Relaxed surfaces of NbHf11Sc4N16 (P4/mmm)

Miller indices refer to the conventional cell with roughly a = 6.3 Å, c = 8.9 Å. A slab's termination, or an adsorbate's site, needn't be the most stable one. Unless it was free, the lattice is the bulk crystal's, which may come from another functional.

A (001) slab (11 Hf, 16 N, 1 Nb and 4 Sc atoms), relaxed in RPBE with the first 16 atoms held:
32
Lattice="6.4425 0 0 0 6.4425 0 0 0 21.8553" pbc="T T F"
N 1.605 1.605 6.235
N 4.837 1.605 6.235
N 1.605 4.837 6.235
N 4.837 4.837 6.235
Hf 0 0 6.34
Sc 3.221 0 6.323
Sc 0 3.221 6.323
Hf 3.221 3.221 6.376
N 0 0 8.498
N 3.221 0 8.543
Hf 1.596 1.596 8.543
Hf 4.847 1.596 8.543
N 0 3.221 8.543
N 3.221 3.221 8.526
Hf 1.596 4.847 8.543
Hf 4.847 4.847 8.543
Hf 3.221 3.221 10.747
Sc 3.221 0 10.754
N 1.627 1.627 10.843
N 4.816 1.627 10.843
Sc 0 3.221 10.754
N 1.627 4.816 10.843
N 4.816 4.816 10.843
Nb 0 0 10.884
Hf 1.585 1.585 12.952
Hf 4.858 1.585 12.952
Hf 1.585 4.858 12.952
Hf 4.858 4.858 12.952
N 3.221 0 13.123
N 0 3.221 13.123
N 3.221 3.221 13.102
N 0 0 13.266

A (001) slab (11 Hf, 16 N, 1 Nb and 4 Sc atoms), relaxed in RPBE with the first 16 atoms held:
32
Lattice="6.4425 0 0 0 6.4425 0 0 0 21.8553" pbc="T T F"
N 0 0 6.15
N 3.221 0 6.223
N 0 3.221 6.223
N 3.221 3.221 6.245
Hf 1.588 1.588 6.423
Hf 4.854 1.588 6.423
Hf 1.588 4.854 6.423
Hf 4.854 4.854 6.423
Nb 0 0 8.554
Sc 3.221 0 8.554
N 1.63 1.63 8.554
N 4.813 1.63 8.554
Sc 0 3.221 8.554
Hf 3.221 3.221 8.554
N 1.63 4.813 8.554
N 4.813 4.813 8.554
Hf 1.613 1.613 10.767
Hf 4.83 1.613 10.767
Hf 1.613 4.83 10.767
Hf 4.83 4.83 10.767
N 3.221 0 10.854
N 0 3.221 10.854
N 3.221 3.221 10.89
N 0 0 10.953
Hf 0 0 13.037
Sc 3.221 0 13.034
Sc 0 3.221 13.034
Hf 3.221 3.221 13.003
N 1.607 1.607 13.115
N 4.835 1.607 13.115
N 1.607 4.835 13.115
N 4.835 4.835 13.115

A (001) slab with CO added as an adsorbate (1 C, 11 Hf, 16 N, 1 Nb, 1 O and 4 Sc atoms), relaxed in RPBE with the first 16 atoms held:
34
Lattice="6.4425 0 0 0 6.4425 0 0 0 21.8553" pbc="T T F"
N 0 0 6.15
N 3.221 0 6.223
N 0 3.221 6.223
N 3.221 3.221 6.245
Hf 1.588 1.588 6.423
Hf 4.854 1.588 6.423
Hf 1.588 4.854 6.423
Hf 4.854 4.854 6.423
Nb 0 0 8.554
Sc 3.221 0 8.554
N 1.63 1.63 8.554
N 4.813 1.63 8.554
Sc 0 3.221 8.554
Hf 3.221 3.221 8.554
N 1.63 4.813 8.554
N 4.813 4.813 8.554
Hf 1.624 1.624 10.816
Hf 4.819 1.624 10.816
N 3.221 3.221 10.829
Hf 1.624 4.818 10.816
Hf 4.819 4.819 10.816
N 0 0 10.906
N 3.221 0 10.869
N 0 3.221 10.869
Hf 0 -0.001 13.02
Sc 3.221 0 13.078
N 1.582 1.581 13.092
N 4.861 1.582 13.092
Sc 0 3.221 13.078
Hf 3.221 3.222 13.141
N 1.582 4.86 13.092
N 4.861 4.86 13.092
C 3.218 3.223 15.4
O 3.215 3.223 16.567

A (001) slab with CO added as an adsorbate (1 C, 11 Hf, 16 N, 1 Nb, 1 O and 4 Sc atoms), relaxed in RPBE with the first 16 atoms held:
34
Lattice="6.4425 0 0 0 6.4425 0 0 0 21.8553" pbc="T T F"
N 1.605 1.605 6.235
N 4.837 1.605 6.235
N 1.605 4.837 6.235
N 4.837 4.837 6.235
Hf 0 0 6.34
Sc 3.221 0 6.323
Sc 0 3.221 6.323
Hf 3.221 3.221 6.376
N 0 0 8.498
N 3.221 0 8.543
Hf 1.596 1.596 8.543
Hf 4.847 1.596 8.543
N 0 3.221 8.543
N 3.221 3.221 8.526
Hf 1.596 4.847 8.543
Hf 4.847 4.847 8.543
N 4.82 1.623 10.834
Hf 3.195 3.247 10.766
Sc 0.013 3.25 10.781
N 1.635 4.808 10.801
Sc 3.192 6.43 10.782
N 1.626 1.635 10.855
N 4.808 4.816 10.855
Nb 0.037 6.406 10.892
Hf 4.847 1.596 12.938
Hf 1.583 1.599 12.966
Hf 4.844 4.859 12.966
N 3.24 0.028 13.09
N 3.237 3.205 13.07
N 6.414 3.203 13.091
Hf 1.564 4.879 13.085
N 6.404 0.038 13.2
C 1.49 4.96 15.375
O 1.406 5.049 16.532
